Relaxed crystal structures

Cs4Ge3Si (P-43n), relaxed in r2SCAN:
{"group": "P-43n", "cell": {"a": 13.731}, "sites": [["Cs", "8e", 0.3347, 0.3347, 0.3347], ["Cs", "24i", 0.3358, 0.1412, 0.0659], ["Si", "8e", 0.0622, 0.0622, 0.0622], ["Ge", "24i", 0.0616, 0.315, 0.4289]]}

Tl2GeTe3 (Pnma), relaxed in r2SCAN:
{"group": "Pnma", "cell": {"a": 8.504, "b": 21.855, "c": 8.753}, "sites": [["Tl", "8d", 0.6705, 0.1679, 0.9806], ["Tl", "8d", 0.7289, 0.0076, 0.044], ["Ge", "8d", 0.1695, 0.1684, 0.0119], ["Te", "4c", 0.3253, 0.25, 0.8438], ["Te", "4c", 0.0008, 0.25, 0.1682], ["Te", "8d", 0.3655, 0.1097, 0.1843], ["Te", "8d", 0.0134, 0.0925, 0.8389]]}

Tl2GeTe3 (Pnma), relaxed in HSEsol:
{"group": "Pnma", "cell": {"a": 8.255, "b": 21.536, "c": 8.505}, "sites": [["Tl", "8d", 0.6694, 0.168, 0.9786], ["Tl", "8d", 0.722, 0.0069, 0.0471], ["Ge", "8d", 0.1657, 0.1678, 0.0141], ["Te", "4c", 0.3244, 0.25, 0.8433], ["Te", "4c", 0.9947, 0.25, 0.1731], ["Te", "8d", 0.368, 0.1095, 0.1902], ["Te", "8d", 0.0081, 0.0908, 0.8366]]}

Ag3Sn2Ge3As6 (I-43m), relaxed in r2SCAN:
{"group": "I-43m", "cell": {"a": 10.882}, "sites": [["Ag", "12e", 0.1867, 0, 0], ["Ge", "12d", 0.25, 0.5, 0], ["Sn", "8c", 0.2963, 0.2963, 0.2963], ["As", "24g", 0.1254, 0.1254, 0.3616]]}

Au3Sn2Ge3As6 (I-43m), relaxed in r2SCAN:
{"group": "I-43m", "cell": {"a": 10.816}, "sites": [["Au", "12e", 0.191, 0, 0], ["Ge", "12d", 0.25, 0.5, 0], ["Sn", "8c", 0.3012, 0.3012, 0.3012], ["As", "24g", 0.1264, 0.1264, 0.3595]]}

K4PbGe3 (P-43n), relaxed in r2SCAN:
{"group": "P-43n", "cell": {"a": 13.073}, "sites": [["K", "8e", 0.3258, 0.3258, 0.3258], ["K", "24i", 0.3481, 0.1378, 0.0638], ["Pb", "8e", 0.0828, 0.0828, 0.0828], ["Ge", "24i", 0.0635, 0.3176, 0.4233]]}

Ag3Pb2Ge3As6 (I-43m), relaxed in r2SCAN:
{"group": "I-43m", "cell": {"a": 10.967}, "sites": [["Ag", "12e", 0.1868, 0, 0], ["Ge", "12d", 0.25, 0.5, 0], ["Pb", "8c", 0.2979, 0.2979, 0.2979], ["As", "24g", 0.1239, 0.1239, 0.3633]]}

RbK3PbGe3 (P-43n), relaxed in r2SCAN:
{"group": "P-43n", "cell": {"a": 13.184}, "sites": [["Rb", "8e", 0.3215, 0.3215, 0.3215], ["K", "24i", 0.3483, 0.135, 0.063], ["Pb", "8e", 0.0823, 0.0823, 0.0823], ["Ge", "24i", 0.0606, 0.3171, 0.4221]]}

K7NaSn2Ge6 (Pa-3), relaxed in r2SCAN:
{"group": "Pa-3", "cell": {"a": 13.093}, "sites": [["Na", "4a", 0, 0, 0], ["K", "4b", 0.5, 0.5, 0.5], ["K", "24d", 0.9676, 0.2786, 0.3098], ["Sn", "8c", 0.2094, 0.2094, 0.2094], ["Ge", "24d", 0.2045, 0.0704, 0.0555]]}

K4PbGe3 (I-4), relaxed in r2SCAN:
{"group": "I-4", "cell": {"a": 10.963, "c": 17.841}, "sites": [["Pb", "8g", 0.0643, 0.1253, 0.0611], ["Ge", "8g", 0.6003, 0.5621, 0.9498], ["Ge", "8g", 0.9003, 0.563, 0.3013], ["Ge", "8g", 0.4393, 0.1011, 0.1993], ["K", "8g", 0.2602, 0.8603, 0.1265], ["K", "8g", 0.3663, 0.7407, 0.8685], ["K", "8g", 0.1298, 0.1231, 0.2574], ["K", "8g", 0.3932, 0.1323, 0.0003]]}

K4PbGe3 (P-4b2), relaxed in r2SCAN:
{"group": "P-4b2", "cell": {"a": 10.967, "c": 17.874}, "sites": [["Pb", "8i", 0.0681, 0.1229, 0.0609], ["Ge", "8i", 0.5616, 0.6007, 0.5502], ["Ge", "8i", 0.8993, 0.5611, 0.308], ["Ge", "8i", 0.061, 0.601, 0.2062], ["K", "8i", 0.2507, 0.864, 0.1379], ["K", "8i", 0.7494, 0.3642, 0.6211], ["K", "8i", 0.129, 0.1245, 0.2628], ["K", "4g", 0.1147, 0.6147, 0], ["K", "4h", 0.6247, 0.1247, 0.5]]}
